Relaxed crystal structures

HgO2 (Pbca), relaxed in r2SCAN+rVV10:
{"group": "Pbca", "cell": {"a": 6.053, "b": 5.975, "c": 4.818}, "sites": [["Hg", "4a", 0, 0, 0], ["O", "8c", 0.0736, 0.0692, 0.4147]]}

Hg3OCl (I213), relaxed in r2SCAN+rVV10:
{"group": "I2_13", "cell": {"a": 9.655}, "sites": [["Hg", "24c", 0.3714, 0.1159, 0.3137], ["O", "8a", 0.3415, 0.3415, 0.3415], ["Cl", "8a", 0.0583, 0.0583, 0.0583]]}

HgO (P42/ncm), relaxed in r2SCAN+rVV10:
{"group": "P4_2/ncm", "origin": 2, "cell": {"a": 4.683, "c": 6.52}, "sites": [["Hg", "4d", 0, 0, 0], ["O", "4e", 0.25, 0.25, 0.1753]]}

HgO (Pccn), relaxed in r2SCAN+rVV10:
{"group": "Pccn", "cell": {"a": 5.732, "b": 3.564, "c": 6.487}, "sites": [["Hg", "4a", 0, 0, 0], ["O", "4c", 0.25, 0.25, 0.1722]]}

Hg2O (Pccn), relaxed in r2SCAN+rVV10:
{"group": "Pccn", "cell": {"a": 10.788, "b": 3.479, "c": 6.415}, "sites": [["Hg", "8e", 0.103, 0.079, 0.0914], ["O", "4c", 0.25, 0.25, 0.2799]]}

Hg2O (P21/c), relaxed in r2SCAN+rVV10:
{"group": "P2_1/c", "cell": {"a": 11.262, "b": 3.467, "c": 6.207, "beta": 110.13}, "sites": [["Hg", "4e", 0.1073, 0.141, 0.0075], ["Hg", "4e", 0.3957, 1.0042, 0.8261], ["O", "4e", 0.2555, 1.0036, 0.4944]]}

Hg3O (P42/ncm), relaxed in r2SCAN+rVV10:
{"group": "P4_2/ncm", "origin": 2, "cell": {"a": 8.041, "c": 6.024}, "sites": [["Hg", "4b", 0.75, 0.25, 0.75], ["Hg", "8i", 0.0999, 0.0999, 0.1014], ["O", "4e", 0.25, 0.25, 0.3056]]}

Hg3O (P3121), relaxed in r2SCAN+rVV10:
{"group": "P3_121", "cell": {"a": 3.514, "c": 22.409}, "sites": [["Hg", "6c", 0.6926, 0.4528, 0.2323], ["Hg", "3a", 0.4593, 0, "1/3"], ["O", "3b", 0.9723, 0, "5/6"]]}

Hg2O (C2/c), relaxed in r2SCAN+rVV10:
{"group": "C2/c", "cell": {"a": 10.697, "b": 3.383, "c": 6.433, "beta": 95.51}, "sites": [["Hg", "8f", 0.3552, 0.3793, 0.0883], ["O", "4e", 0, 0.2061, 0.25]]}

Hg2O (P2/c), relaxed in r2SCAN+rVV10:
{"group": "P2/c", "cell": {"a": 4.837, "b": 3.469, "c": 6.62, "beta": 93.97}, "sites": [["Hg", "4g", 0.2892, 0.192, 0.4191], ["O", "2e", 0, 0.5424, 0.25]]}

Hg2O (P21/c), relaxed in PBEsol:
{"group": "P2_1/c", "cell": {"a": 11.157, "b": 3.508, "c": 6.248, "beta": 109.14}, "sites": [["Hg", "4e", 0.1066, 0.152, 0.0094], ["Hg", "4e", 0.3973, 0.0107, 0.8274], ["O", "4e", 0.258, 0.0078, 0.5034]]}
